Relaxed structures from a DFT study of W(NtBu)2(NMe2)2 adsorbed on bare TiN(100)

They can include metastable forms and reference structures, such as a clean host or a free molecule. Learned potentials proposed many of the starting structures, and made any amorphous part.

A slab (C12H30N84Ti80W), relaxed in r2SCAN+rVV10 with the first 80 atoms held:
207
Lattice="13.3585 0 0 0 13.3585 0 0 0 30" pbc="T T F"
N 0 0 5
N 6.679 0 5
Ti 4.676 0.668 5
Ti 11.355 0.668 5
N 2.672 1.336 5
N 9.351 1.336 5
Ti 0.668 2.004 5
Ti 7.347 2.004 5
N 5.343 2.672 5
N 12.023 2.672 5
Ti 3.34 3.34 5
Ti 10.019 3.34 5
N 1.336 4.008 5
N 8.015 4.008 5
Ti 6.011 4.676 5
Ti 12.691 4.676 5
N 4.008 5.343 5
N 10.687 5.343 5
Ti 2.004 6.011 5
Ti 8.683 6.011 5
N 0 6.679 5
N 6.679 6.679 5
Ti 4.676 7.347 5
Ti 11.355 7.347 5
N 2.672 8.015 5
N 9.351 8.015 5
Ti 0.668 8.683 5
Ti 7.347 8.683 5
N 5.343 9.351 5
N 12.023 9.351 5
Ti 3.34 10.019 5
Ti 10.019 10.019 5
N 1.336 10.687 5
N 8.015 10.687 5
Ti 6.011 11.355 5
Ti 12.691 11.355 5
N 4.008 12.023 5
N 10.687 12.023 5
Ti 2.004 12.691 5
Ti 8.683 12.691 5
Ti 0 0 7.112
Ti 6.679 0 7.112
N 4.676 0.668 7.112
N 11.355 0.668 7.112
Ti 2.672 1.336 7.112
Ti 9.351 1.336 7.112
N 0.668 2.004 7.112
N 7.347 2.004 7.112
Ti 5.343 2.672 7.112
Ti 12.023 2.672 7.112
N 3.34 3.34 7.112
N 10.019 3.34 7.112
Ti 1.336 4.008 7.112
Ti 8.015 4.008 7.112
N 6.011 4.676 7.112
N 12.691 4.676 7.112
Ti 4.008 5.343 7.112
Ti 10.687 5.343 7.112
N 2.004 6.011 7.112
N 8.683 6.011 7.112
Ti 0 6.679 7.112
Ti 6.679 6.679 7.112
N 4.676 7.347 7.112
N 11.355 7.347 7.112
Ti 2.672 8.015 7.112
Ti 9.351 8.015 7.112
N 0.668 8.683 7.112
N 7.347 8.683 7.112
Ti 5.343 9.351 7.112
Ti 12.023 9.351 7.112
N 3.34 10.019 7.112
N 10.019 10.019 7.112
Ti 1.336 10.687 7.112
Ti 8.015 10.687 7.112
N 6.011 11.355 7.112
N 12.691 11.355 7.112
Ti 4.008 12.023 7.112
Ti 10.687 12.023 7.112
N 2.004 12.691 7.112
N 8.683 12.691 7.112
N 13.357 0.002 9.238
Ti 4.707 0.682 9.231
Ti 11.336 0.673 9.223
N 2.676 1.335 9.238
Ti 0.666 2.007 9.216
N 5.348 2.67 9.25
N 12.021 2.674 9.232
Ti 3.357 3.334 9.224
Ti 10.004 3.322 9.221
N 1.338 4.008 9.237
Ti 6.013 4.65 9.222
Ti 12.686 4.679 9.216
N 4.008 5.342 9.232
N 10.684 5.343 9.237
Ti 2.001 6.014 9.219
Ti 8.683 6.012 9.218
N 0 6.681 9.237
N 6.679 6.676 9.236
Ti 4.675 7.343 9.215
Ti 11.357 7.354 9.217
N 2.672 8.015 9.237
N 9.352 8.018 9.236
Ti 0.669 8.685 9.22
Ti 7.349 8.686 9.217
N 5.345 9.357 9.235
N 12.023 9.354 9.238
Ti 3.337 10.017 9.22
Ti 10.016 10.023 9.227
N 1.339 10.688 9.237
N 8.017 10.695 9.235
Ti 6.022 11.383 9.232
Ti 12.697 11.352 9.218
N 4.011 12.029 9.236
N 10.683 12.024 9.239
Ti 2.011 12.691 9.22
Ti 8.666 12.719 9.232
N 6.68 0 9.262
N 9.346 1.337 9.25
N 8.01 3.993 9.275
Ti 7.34 1.979 9.372
Ti 0 0.002 11.225
Ti 2.652 1.331 11.225
Ti 12.038 2.686 11.223
Ti 1.338 4.013 11.226
Ti 4.004 5.361 11.224
Ti 10.695 5.354 11.224
Ti 0 6.681 11.231
Ti 6.676 6.692 11.223
Ti 2.671 8.016 11.23
Ti 9.351 8.013 11.23
Ti 5.338 9.337 11.217
Ti 12.023 9.351 11.231
Ti 1.336 10.69 11.231
Ti 8.021 10.675 11.23
Ti 4 12.017 11.227
Ti 10.7 12.01 11.226
N 4.652 0.663 11.349
N 10.036 3.359 11.325
Ti 8.029 4.053 11.293
N 6.008 4.699 11.328
N 6 11.326 11.326
N 11.381 0.667 11.366
Ti 9.417 1.329 11.365
N 0.67 2.008 11.388
Ti 5.286 2.702 11.365
N 3.318 3.353 11.367
N 12.691 4.683 11.389
N 2 6.017 11.389
N 8.684 6.015 11.404
N 4.674 7.349 11.39
N 11.358 7.351 11.387
N 0.668 8.685 11.388
N 7.345 8.684 11.384
N 3.339 10.018 11.387
N 10.024 10.018 11.392
N 12.694 11.354 11.39
N 2.002 12.691 11.389
N 8.703 12.674 11.35
N 7.347 1.999 11.52
Ti 6.681 13.352 11.473
H 7.026 10.629 13.403
H 4.742 11.47 13.461
N 6.71 0.027 13.611
N 9.43 1.452 13.554
N 5.344 2.786 13.553
H 4.151 1.067 13.718
W 7.287 1.813 13.725
H 9.387 12.719 13.728
H 11.314 2.393 13.788
H 9.917 3.499 13.784
H 4.372 4.653 13.79
H 6.153 4.727 13.787
H 10.976 0.101 14.035
H 3.301 2.598 14.042
C 10.261 2.518 14.106
C 5.298 4.136 14.108
C 9.891 0.21 14.181
C 4.244 2.047 14.179
C 7.262 11.086 14.368
H 8.324 11.315 14.429
C 4.92 11.891 14.455
C 6.386 12.329 14.597
H 4.229 12.71 14.643
H 7.037 10.336 15.13
H 10.255 2.486 15.201
H 5.283 4.105 15.202
H 4.705 11.096 15.174
H 9.696 0.206 15.263
H 4.406 1.92 15.259
N 7.463 2.357 15.408
H 9.077 4.413 16.035
H 7.4 4.97 16.023
C 6.596 12.787 16.038
H 7.635 13.065 16.204
H 5.975 0.294 16.259
C 8.131 4.378 16.576
C 7.647 2.927 16.717
H 6.334 11.978 16.724
H 9.651 2.109 17.024
H 5.557 3.492 17.021
C 8.683 2.123 17.522
C 6.332 2.908 17.515
H 5.969 1.888 17.641
H 8.274 4.831 17.56
H 8.35 1.095 17.663
H 8.815 2.576 18.508
H 6.498 3.334 18.507

A slab (C12H30N84Ti80W), relaxed in r2SCAN+rVV10 with the first 80 atoms held:
207
Lattice="13.3585 0 0 0 13.3585 0 0 0 30" pbc="T T F"
N 0 0 5
N 6.679 0 5
Ti 4.676 0.668 5
Ti 11.355 0.668 5
N 2.672 1.336 5
N 9.351 1.336 5
Ti 0.668 2.004 5
Ti 7.347 2.004 5
N 5.343 2.672 5
N 12.023 2.672 5
Ti 3.34 3.34 5
Ti 10.019 3.34 5
N 1.336 4.008 5
N 8.015 4.008 5
Ti 6.011 4.676 5
Ti 12.691 4.676 5
N 4.008 5.343 5
N 10.687 5.343 5
Ti 2.004 6.011 5
Ti 8.683 6.011 5
N 0 6.679 5
N 6.679 6.679 5
Ti 4.676 7.347 5
Ti 11.355 7.347 5
N 2.672 8.015 5
N 9.351 8.015 5
Ti 0.668 8.683 5
Ti 7.347 8.683 5
N 5.343 9.351 5
N 12.023 9.351 5
Ti 3.34 10.019 5
Ti 10.019 10.019 5
N 1.336 10.687 5
N 8.015 10.687 5
Ti 6.011 11.355 5
Ti 12.691 11.355 5
N 4.008 12.023 5
N 10.687 12.023 5
Ti 2.004 12.691 5
Ti 8.683 12.691 5
Ti 0 0 7.112
Ti 6.679 0 7.112
N 4.676 0.668 7.112
N 11.355 0.668 7.112
Ti 2.672 1.336 7.112
Ti 9.351 1.336 7.112
N 0.668 2.004 7.112
N 7.347 2.004 7.112
Ti 5.343 2.672 7.112
Ti 12.023 2.672 7.112
N 3.34 3.34 7.112
N 10.019 3.34 7.112
Ti 1.336 4.008 7.112
Ti 8.015 4.008 7.112
N 6.011 4.676 7.112
N 12.691 4.676 7.112
Ti 4.008 5.343 7.112
Ti 10.687 5.343 7.112
N 2.004 6.011 7.112
N 8.683 6.011 7.112
Ti 0 6.679 7.112
Ti 6.679 6.679 7.112
N 4.676 7.347 7.112
N 11.355 7.347 7.112
Ti 2.672 8.015 7.112
Ti 9.351 8.015 7.112
N 0.668 8.683 7.112
N 7.347 8.683 7.112
Ti 5.343 9.351 7.112
Ti 12.023 9.351 7.112
N 3.34 10.019 7.112
N 10.019 10.019 7.112
Ti 1.336 10.687 7.112
Ti 8.015 10.687 7.112
N 6.011 11.355 7.112
N 12.691 11.355 7.112
Ti 4.008 12.023 7.112
Ti 10.687 12.023 7.112
N 2.004 12.691 7.112
N 8.683 12.691 7.112
N 6.678 0.002 9.232
Ti 4.66 0.65 9.221
Ti 11.372 0.662 9.224
N 9.353 1.337 9.237
Ti 0.669 1.978 9.222
Ti 7.343 2.008 9.216
N 5.34 2.671 9.237
N 12.023 2.67 9.232
Ti 3.339 3.34 9.218
Ti 10.015 3.343 9.219
N 1.335 4.004 9.236
N 8.015 4.01 9.237
Ti 6.013 4.682 9.218
Ti 12.69 4.671 9.215
N 4.008 5.346 9.236
N 10.687 5.343 9.237
Ti 2.005 6.015 9.218
Ti 8.684 6.013 9.22
N 0.001 6.685 9.235
N 6.679 6.682 9.238
Ti 11.352 7.345 9.22
Ti 4.673 7.352 9.228
N 2.674 8.023 9.235
N 9.353 8.016 9.237
Ti 0.679 8.711 9.232
Ti 7.354 8.68 9.218
N 5.34 9.352 9.239
N 12.027 9.357 9.236
Ti 3.323 10.047 9.232
Ti 10.026 10.019 9.219
N 8.013 10.688 9.238
Ti 5.993 11.36 9.223
Ti 12.722 11.369 9.231
N 10.692 12.022 9.238
Ti 8.681 12.694 9.216
N 0.005 13.357 9.249
N 2.667 1.321 9.275
N 1.337 10.687 9.262
N 4.003 12.024 9.25
Ti 1.997 12.666 9.372
Ti 6.695 0.015 11.223
Ti 9.353 1.341 11.226
Ti 5.352 2.683 11.224
Ti 12.02 2.689 11.224
Ti 1.333 4.021 11.223
Ti 8.015 4.009 11.231
Ti 4.007 5.341 11.23
Ti 10.686 5.345 11.23
Ti 6.679 6.68 11.232
Ti 13.352 6.666 11.217
Ti 2.677 8.003 11.231
Ti 9.351 8.018 11.231
Ti 5.357 9.339 11.226
Ti 12.015 9.345 11.226
Ti 8.015 10.689 11.225
Ti 10.667 12.018 11.225
N 4.693 0.688 11.324
Ti 2.685 1.381 11.293
N 0.664 2.027 11.328
N 0.655 8.654 11.325
N 12.668 11.349 11.348
Ti 13.301 0.029 11.365
N 11.333 0.681 11.367
N 7.348 2.011 11.389
N 3.341 3.343 11.405
N 10.015 3.345 11.389
N 6.014 4.679 11.387
N 12.689 4.677 11.39
N 2.001 6.012 11.384
N 8.683 6.013 11.388
N 4.68 7.346 11.393
N 11.354 7.346 11.387
N 7.351 8.683 11.39
N 3.36 10.003 11.351
N 10.017 10.02 11.389
N 6.037 11.354 11.366
Ti 4.074 12.017 11.366
N 8.685 12.695 11.388
Ti 1.339 10.68 11.473
N 2.003 12.685 11.52
H 1.661 7.943 13.389
H 12.749 8.823 13.479
N 13.357 0.108 13.552
N 1.375 10.711 13.61
N 4.088 12.145 13.555
H 4.053 10.054 13.734
H 12.172 11.741 13.717
W 1.944 12.5 13.725
H 4.566 0.836 13.784
H 12.376 1.97 13.791
H 0.799 2.052 13.788
H 5.969 13.095 13.789
H 5.641 10.8 14.031
H 11.314 13.268 14.042
C 13.304 1.458 14.109
C 4.915 13.216 14.106
C 4.557 10.906 14.183
C 12.26 12.721 14.178
C 1.93 8.404 14.343
H 2.994 8.63 14.368
C 12.952 9.221 14.477
C 1.064 9.65 14.595
H 12.271 10.039 14.698
H 1.729 7.657 15.116
H 13.29 1.425 15.203
H 12.75 8.411 15.183
H 4.909 13.184 15.201
H 4.368 10.904 15.265
H 12.422 12.595 15.258
N 2.117 13.043 15.408
H 3.729 1.742 16.046
H 2.051 2.296 16.023
C 1.303 10.097 16.036
H 2.348 10.364 16.186
H 0.694 10.968 16.272
C 2.779 1.705 16.581
C 2.297 0.254 16.719
H 1.044 9.287 16.721
H 0.207 0.823 17.022
H 4.298 12.791 17.027
C 0.979 0.233 17.513
C 3.33 12.808 17.526
H 2.916 2.158 17.566
H 0.612 12.571 17.63
H 2.995 11.781 17.667
H 1.144 0.651 18.509
H 3.463 13.262 18.51

A slab (C12H30N84Ti80W), relaxed in r2SCAN+rVV10 with the first 80 atoms held:
207
Lattice="13.3585 0 0 0 13.3585 0 0 0 30" pbc="T T F"
N 0 0 5
N 6.679 0 5
Ti 4.676 0.668 5
Ti 11.355 0.668 5
N 2.672 1.336 5
N 9.351 1.336 5
Ti 0.668 2.004 5
Ti 7.347 2.004 5
N 5.343 2.672 5
N 12.023 2.672 5
Ti 3.34 3.34 5
Ti 10.019 3.34 5
N 1.336 4.008 5
N 8.015 4.008 5
Ti 6.011 4.676 5
Ti 12.691 4.676 5
N 4.008 5.343 5
N 10.687 5.343 5
Ti 2.004 6.011 5
Ti 8.683 6.011 5
N 0 6.679 5
N 6.679 6.679 5
Ti 4.676 7.347 5
Ti 11.355 7.347 5
N 2.672 8.015 5
N 9.351 8.015 5
Ti 0.668 8.683 5
Ti 7.347 8.683 5
N 5.343 9.351 5
N 12.023 9.351 5
Ti 3.34 10.019 5
Ti 10.019 10.019 5
N 1.336 10.687 5
N 8.015 10.687 5
Ti 6.011 11.355 5
Ti 12.691 11.355 5
N 4.008 12.023 5
N 10.687 12.023 5
Ti 2.004 12.691 5
Ti 8.683 12.691 5
Ti 0 0 7.112
Ti 6.679 0 7.112
N 4.676 0.668 7.112
N 11.355 0.668 7.112
Ti 2.672 1.336 7.112
Ti 9.351 1.336 7.112
N 0.668 2.004 7.112
N 7.347 2.004 7.112
Ti 5.343 2.672 7.112
Ti 12.023 2.672 7.112
N 3.34 3.34 7.112
N 10.019 3.34 7.112
Ti 1.336 4.008 7.112
Ti 8.015 4.008 7.112
N 6.011 4.676 7.112
N 12.691 4.676 7.112
Ti 4.008 5.343 7.112
Ti 10.687 5.343 7.112
N 2.004 6.011 7.112
N 8.683 6.011 7.112
Ti 0 6.679 7.112
Ti 6.679 6.679 7.112
N 4.676 7.347 7.112
N 11.355 7.347 7.112
Ti 2.672 8.015 7.112
Ti 9.351 8.015 7.112
N 0.668 8.683 7.112
N 7.347 8.683 7.112
Ti 5.343 9.351 7.112
Ti 12.023 9.351 7.112
N 3.34 10.019 7.112
N 10.019 10.019 7.112
Ti 1.336 10.687 7.112
Ti 8.015 10.687 7.112
N 6.011 11.355 7.112
N 12.691 11.355 7.112
Ti 4.008 12.023 7.112
Ti 10.687 12.023 7.112
N 2.004 12.691 7.112
N 8.683 12.691 7.112
N 6.685 0 9.239
Ti 4.675 0.67 9.222
N 2.665 1.339 9.236
Ti 0.634 1.988 9.234
Ti 7.354 2.001 9.223
N 5.345 2.671 9.236
Ti 3.339 3.338 9.221
Ti 10.036 3.328 9.226
N 1.332 4.004 9.242
N 8.016 4.004 9.24
Ti 6.004 4.677 9.216
Ti 12.674 4.651 9.235
N 4.005 5.344 9.237
N 10.685 5.34 9.225
Ti 2.007 6.017 9.215
Ti 8.689 6.002 9.225
N 0 6.675 9.233
N 6.68 6.677 9.238
Ti 4.673 7.348 9.219
Ti 11.353 7.34 9.218
N 2.671 8.018 9.236
N 9.351 8.016 9.235
Ti 0.667 8.691 9.218
Ti 7.342 8.681 9.218
N 5.344 9.351 9.236
N 12.024 9.356 9.231
Ti 3.345 10.018 9.221
Ti 10.025 10.036 9.212
N 1.332 10.692 9.236
N 8.016 10.688 9.232
Ti 6.015 11.355 9.216
Ti 12.677 11.389 9.231
N 4.005 12.025 9.239
Ti 1.989 12.698 9.22
Ti 8.709 12.694 9.224
N 13.357 0.003 9.259
Ti 11.368 0.673 9.333
N 9.364 1.332 9.282
N 12.017 2.668 9.271
N 10.688 12.028 9.254
Ti 6.668 0 11.229
Ti 2.695 1.343 11.225
Ti 5.347 2.673 11.23
Ti 1.343 4.013 11.226
Ti 8.001 4.009 11.227
Ti 4.006 5.344 11.23
Ti 10.68 5.359 11.244
Ti 0.009 6.687 11.216
Ti 6.678 6.68 11.23
Ti 2.673 8.017 11.229
Ti 9.345 8.014 11.22
Ti 12.026 9.336 11.219
Ti 5.342 9.351 11.231
Ti 1.349 10.678 11.221
Ti 7.997 10.683 11.224
Ti 4.019 12.021 11.226
Ti 9.323 1.339 11.328
N 0.678 2.025 11.344
N 9.987 3.357 11.317
N 10.003 9.997 11.328
N 12.701 11.341 11.346
N 2.029 12.687 11.343
N 8.662 12.683 11.328
Ti 0.021 0.009 11.412
N 4.675 0.668 11.393
N 7.344 2.004 11.408
Ti 12.001 2.72 11.436
N 3.34 3.343 11.391
N 6.008 4.678 11.387
N 12.711 4.692 11.353
N 2.007 6.015 11.386
N 8.671 6.014 11.382
N 4.675 7.347 11.387
N 11.355 7.354 11.376
N 0.67 8.686 11.389
N 7.343 8.679 11.387
N 3.341 10.02 11.393
N 6.01 11.354 11.389
Ti 10.654 11.973 11.393
N 11.363 0.662 11.481
H 11.844 5.368 13.283
H 10.066 4.964 13.38
H 12.033 10.337 13.465
N 10.547 11.862 13.505
N 0.197 0.116 13.579
N 11.595 2.558 13.591
H 8.588 11.058 13.727
W 11.505 0.685 13.779
H 0.852 2.118 13.778
H 0.073 11.372 13.771
H 2.142 0.883 13.859
C 11.026 5.02 13.913
H 8.705 12.837 13.867
H 10.426 9.804 13.967
C 11.146 10.632 14.032
H 1.694 12.057 13.963
C 1.102 1.129 14.141
C 9.214 11.902 14.094
C 0.627 12.207 14.18
C 11.359 3.665 14.552
H 0.1 4.169 14.717
H 10.882 5.768 14.696
H 9.265 3.23 14.85
H 11.453 10.729 15.077
H 1.058 1.123 15.238
H 9.262 11.789 15.184
H 0.501 12.221 15.27
C 12.639 3.859 15.372
N 11.206 0.448 15.509
C 10.165 3.36 15.458
H 12.923 2.931 15.864
H 10.325 2.447 16.01
H 12.499 4.635 16.129
H 10.001 4.184 16.157
H 10.716 11.385 16.829
H 8.913 13.142 16.775
C 11.048 0.178 16.92
H 12.426 11.85 16.882
H 9.284 1.434 17.279
C 11.43 12.088 17.256
C 9.592 0.393 17.371
H 13.012 0.956 17.421
H 11.717 2.152 17.578
C 11.974 1.104 17.726
H 11.429 11.952 18.34
H 9.49 0.102 18.419
H 11.89 0.879 18.791

A slab (C12H30N84Ti80W), relaxed in rev-vdW-DF2 with the first 80 atoms held:
207
Lattice="13.3772 0 0 0 13.3772 0 0 0 30.042" pbc="T T F"
N 0 0 5.007
N 6.688 0 5.007
Ti 4.683 0.669 5.007
Ti 11.371 0.669 5.007
N 2.676 1.338 5.007
N 9.364 1.338 5.007
Ti 0.669 2.007 5.007
Ti 7.357 2.007 5.007
N 5.351 2.676 5.007
N 12.04 2.676 5.007
Ti 3.345 3.345 5.007
Ti 10.033 3.345 5.007
N 1.338 4.014 5.007
N 8.026 4.014 5.007
Ti 6.019 4.683 5.007
Ti 12.709 4.683 5.007
N 4.014 5.351 5.007
N 10.702 5.351 5.007
Ti 2.007 6.019 5.007
Ti 8.695 6.019 5.007
N 0 6.688 5.007
N 6.688 6.688 5.007
Ti 4.683 7.357 5.007
Ti 11.371 7.357 5.007
N 2.676 8.026 5.007
N 9.364 8.026 5.007
Ti 0.669 8.695 5.007
Ti 7.357 8.695 5.007
N 5.351 9.364 5.007
N 12.04 9.364 5.007
Ti 3.345 10.033 5.007
Ti 10.033 10.033 5.007
N 1.338 10.702 5.007
N 8.026 10.702 5.007
Ti 6.019 11.371 5.007
Ti 12.709 11.371 5.007
N 4.014 12.04 5.007
N 10.702 12.04 5.007
Ti 2.007 12.709 5.007
Ti 8.695 12.709 5.007
Ti 0 0 7.122
Ti 6.688 0 7.122
N 4.683 0.669 7.122
N 11.371 0.669 7.122
Ti 2.676 1.338 7.122
Ti 9.364 1.338 7.122
N 0.669 2.007 7.122
N 7.357 2.007 7.122
Ti 5.351 2.676 7.122
Ti 12.04 2.676 7.122
N 3.345 3.345 7.122
N 10.033 3.345 7.122
Ti 1.338 4.014 7.122
Ti 8.026 4.014 7.122
N 6.019 4.683 7.122
N 12.709 4.683 7.122
Ti 4.014 5.351 7.122
Ti 10.702 5.351 7.122
N 2.007 6.019 7.122
N 8.695 6.019 7.122
Ti 0 6.688 7.122
Ti 6.688 6.688 7.122
N 4.683 7.357 7.122
N 11.371 7.357 7.122
Ti 2.676 8.026 7.122
Ti 9.364 8.026 7.122
N 0.669 8.695 7.122
N 7.357 8.695 7.122
Ti 5.351 9.364 7.122
Ti 12.04 9.364 7.122
N 3.345 10.033 7.122
N 10.033 10.033 7.122
Ti 1.338 10.702 7.122
Ti 8.026 10.702 7.122
N 6.019 11.371 7.122
N 12.709 11.371 7.122
Ti 4.014 12.04 7.122
Ti 10.702 12.04 7.122
N 2.007 12.709 7.122
N 8.695 12.709 7.122
Ti 4.713 0.685 9.245
Ti 11.352 0.675 9.234
N 2.68 1.337 9.25
Ti 0.667 2.01 9.226
N 12.038 2.677 9.245
Ti 3.362 3.338 9.235
Ti 10.018 3.325 9.234
Ti 6.02 4.655 9.235
Ti 12.705 4.686 9.225
N 4.013 5.35 9.245
Ti 2.004 6.022 9.229
Ti 8.695 6.021 9.227
N 6.688 6.685 9.249
Ti 4.681 7.354 9.224
Ti 11.373 7.364 9.226
N 9.365 8.029 9.249
Ti 0.67 8.697 9.23
Ti 7.359 8.698 9.225
N 5.352 9.37 9.247
Ti 3.341 10.03 9.229
Ti 10.031 10.037 9.235
N 8.029 10.71 9.247
Ti 6.03 11.399 9.244
Ti 12.714 11.368 9.227
N 4.017 12.046 9.248
Ti 2.013 12.708 9.229
Ti 8.679 12.739 9.246
N 6.689 0.001 9.276
N 13.375 0.002 9.251
N 9.358 1.339 9.262
N 5.356 2.673 9.261
N 1.341 4.014 9.251
N 8.022 4 9.284
N 10.699 5.35 9.25
N 0 6.691 9.251
N 2.676 8.026 9.251
N 12.04 9.367 9.252
N 1.34 10.703 9.251
N 10.698 12.041 9.25
Ti 7.35 1.982 9.387
Ti -0.001 0.001 11.24
Ti 2.656 1.333 11.238
Ti 12.054 2.69 11.238
Ti 1.339 4.019 11.24
Ti 4.01 5.368 11.238
Ti 10.712 5.362 11.238
Ti 0 6.69 11.246
Ti 6.684 6.703 11.237
Ti 2.675 8.027 11.245
Ti 9.364 8.024 11.244
Ti 5.347 9.354 11.23
Ti 12.04 9.364 11.246
Ti 1.338 10.704 11.246
Ti 8.033 10.689 11.242
Ti 4.003 12.034 11.24
Ti 10.714 12.027 11.239
N 10.049 3.365 11.347
Ti 8.043 4.066 11.296
N 6.017 4.706 11.349
N 6.008 11.34 11.348
N 4.657 0.663 11.369
N 11.395 0.668 11.381
Ti 9.425 1.329 11.381
N 0.67 2.01 11.401
Ti 5.296 2.702 11.38
N 3.323 3.357 11.381
N 12.709 4.689 11.403
N 2.004 6.025 11.402
N 8.697 6.025 11.417
N 4.681 7.359 11.403
N 11.374 7.361 11.401
N 0.669 8.697 11.402
N 7.356 8.696 11.398
N 3.343 10.031 11.4
N 10.038 10.032 11.405
N 12.711 11.37 11.404
N 2.004 12.709 11.403
N 8.714 12.69 11.371
Ti 6.686 13.359 11.47
N 7.357 2.006 11.55
H 7.053 10.634 13.437
H 4.733 11.459 13.479
N 9.442 1.432 13.581
N 5.335 2.781 13.579
N 6.706 0.011 13.653
H 4.129 1.057 13.738
W 7.287 1.795 13.744
H 9.399 12.707 13.745
H 11.335 2.382 13.809
H 9.925 3.491 13.81
H 4.369 4.664 13.807
H 6.162 4.727 13.812
H 11.001 0.073 14.05
C 10.275 2.504 14.134
H 3.276 2.603 14.051
C 5.296 4.137 14.133
C 9.909 0.183 14.203
C 4.222 2.046 14.199
C 7.257 11.084 14.421
H 8.324 11.316 14.518
C 4.902 11.886 14.48
C 6.37 12.327 14.64
H 4.203 12.711 14.659
H 10.275 2.471 15.236
H 5.274 4.11 15.236
H 7.009 10.318 15.173
H 4.676 11.088 15.204
H 9.718 0.174 15.294
H 4.372 1.921 15.289
N 7.466 2.347 15.437
H 9.086 4.426 16.05
H 7.395 4.982 16.041
C 6.564 12.79 16.087
H 5.927 0.279 16.305
H 7.607 13.078 16.266
C 8.134 4.387 16.596
C 7.653 2.93 16.747
H 6.3 11.974 16.776
H 9.675 2.127 17.06
H 5.551 3.494 17.054
C 8.698 2.133 17.559
C 6.336 2.911 17.552
H 8.28 4.847 17.586
H 8.373 1.094 17.701
H 5.972 1.884 17.687
H 6.504 3.348 18.549
H 8.824 2.591 18.552
